Relaxed structures: Im-3m Na(100) on Pm-3m NdCd(110)

6 cells of Na(100) on 5 of NdCd(110), with [02-1] along [1-1-2]; the film is strained by +2.2% and −3.7% in the plane and +1.5% along its normal. The learned potential PET-MAD placed the film on the substrate, for up to three pairs of terminations. DFT then relaxed up to 6 Å on each side of the interface, with the rest of the substrate held and the rest of the film rigid, and the same atoms of each slab alone.

The interface (Cd25Na36Nd25), relaxed in r2SCAN+rVV10:
86
Lattice="-7.6454 5.4061 0 -3.8227 -10.8122 0 0 0 38.4" pbc="T T F"
Nd -7.648 -5.408 7.017
Nd -3.825 -5.407 7.017
Nd -7.648 -0.002 7.017
Nd -3.825 -0.002 7.017
Nd -0.003 -0.002 7.017
Cd -5.733 -8.108 7.318
Cd -9.556 -2.701 7.318
Cd -5.733 -2.701 7.318
Cd -1.91 -2.701 7.318
Cd -5.733 2.705 7.318
Cd -9.552 -5.402 9.707
Cd -5.729 -5.402 9.707
Cd -9.552 0.004 9.707
Cd -5.729 0.004 9.707
Cd -1.906 0.004 9.707
Nd -3.829 -8.111 10.022
Nd -7.652 -2.705 10.022
Nd -3.83 -2.705 10.022
Nd -7.652 2.701 10.022
Nd -3.829 2.701 10.022
Cd -5.734 -8.109 12.732
Nd -7.645 -5.406 12.732
Nd -3.823 -5.406 12.732
Cd -9.557 -2.703 12.732
Cd -5.734 -2.703 12.732
Cd -1.911 -2.703 12.732
Nd -7.645 0 12.732
Nd -3.823 0 12.732
Nd 0 0 12.732
Cd -5.734 2.703 12.732
Nd -7.652 -8.095 15.433
Nd -3.823 -8.098 15.383
Cd -9.535 -5.393 15.402
Cd -5.755 -5.396 15.404
Cd -1.922 -5.412 15.385
Nd -7.642 -2.697 15.43
Cd -5.733 0.01 15.375
Cd -1.905 0.03 15.384
Nd -3.801 -2.692 15.464
Nd -7.666 2.713 15.466
Nd -11.43 -5.414 18.029
Nd -3.863 -5.372 18.036
Nd -7.661 0.006 18.01
Nd -3.809 0.02 18.016
Cd -5.657 -8.111 18.078
Nd -7.645 -5.394 18.12
Cd -9.632 -2.675 18.081
Cd -5.769 -2.691 18.139
Cd -5.702 2.718 18.153
Cd -1.913 -2.692 18.342
Na -8.041 -2.533 20.749
Na -7.216 -8.26 20.755
Na -3.811 -8.109 20.957
Na -4.718 -1.877 20.995
Na -6.693 1.834 21.014
Na -2.278 -4.666 21.112
Na -1.507 -0.761 21.107
Na -9.477 -5.734 21.759
Na -5.797 -5.075 21.785
Na -7.528 -0.497 23.533
Na -3.89 0.479 23.513
Na -1.883 -2.714 23.818
Na -4.358 -10.271 24.574
Na -3.243 -5.966 24.57
Na -6.694 -7.077 24.737
Na -8.543 -3.76 24.73
Na -5.066 -2.519 24.789
Na -6.339 2.518 24.774
Na -3.796 -8.119 27.234
Na -9.53 -6.317 27.234
Na -5.707 -4.515 27.234
Na -1.884 -2.713 27.234
Na -7.619 -0.911 27.234
Na -3.796 0.891 27.234
Na -6.671 -7.228 29.342
Na -2.849 -5.426 29.342
Na -8.583 -3.624 29.342
Na -4.76 -1.822 29.342
Na -0.938 -0.02 29.342
Na -6.671 1.782 29.342
Na -3.804 -8.127 31.48
Na -9.537 -6.325 31.48
Na -5.715 -4.523 31.48
Na -1.892 -2.721 31.48
Na -7.626 -0.919 31.48
Na -3.804 0.883 31.48

The strained slab of Im-3m Na(100) alone (Na36), relaxed in r2SCAN+rVV10:
36
Lattice="-7.6454 5.4061 0 -3.8227 -10.8122 0 0 0 24" pbc="T T F"
Na -6.655 -7.214 6.68
Na -2.833 -5.412 6.68
Na -8.567 -3.61 6.68
Na -4.744 -1.808 6.68
Na -0.921 -0.006 6.68
Na -6.655 1.796 6.68
Na -3.791 -8.112 8.867
Na -9.525 -6.31 8.867
Na -5.703 -4.508 8.867
Na -1.88 -2.706 8.867
Na -7.614 -0.904 8.867
Na -3.791 0.898 8.867
Na -6.658 -7.213 10.965
Na -2.836 -5.411 10.965
Na -8.57 -3.609 10.965
Na -4.747 -1.807 10.965
Na -0.924 -0.005 10.965
Na -6.658 1.797 10.965
Na -3.787 -8.112 13.073
Na -9.522 -6.31 13.073
Na -5.699 -4.508 13.073
Na -1.876 -2.706 13.073
Na -7.61 -0.904 13.073
Na -3.788 0.898 13.073
Na -6.663 -7.222 15.181
Na -2.841 -5.42 15.181
Na -8.575 -3.618 15.181
Na -4.752 -1.816 15.181
Na -0.929 -0.014 15.181
Na -6.663 1.788 15.181
Na -3.795 -8.12 17.32
Na -9.529 -6.318 17.32
Na -5.707 -4.516 17.32
Na -1.884 -2.714 17.32
Na -7.618 -0.912 17.32
Na -3.795 0.89 17.32
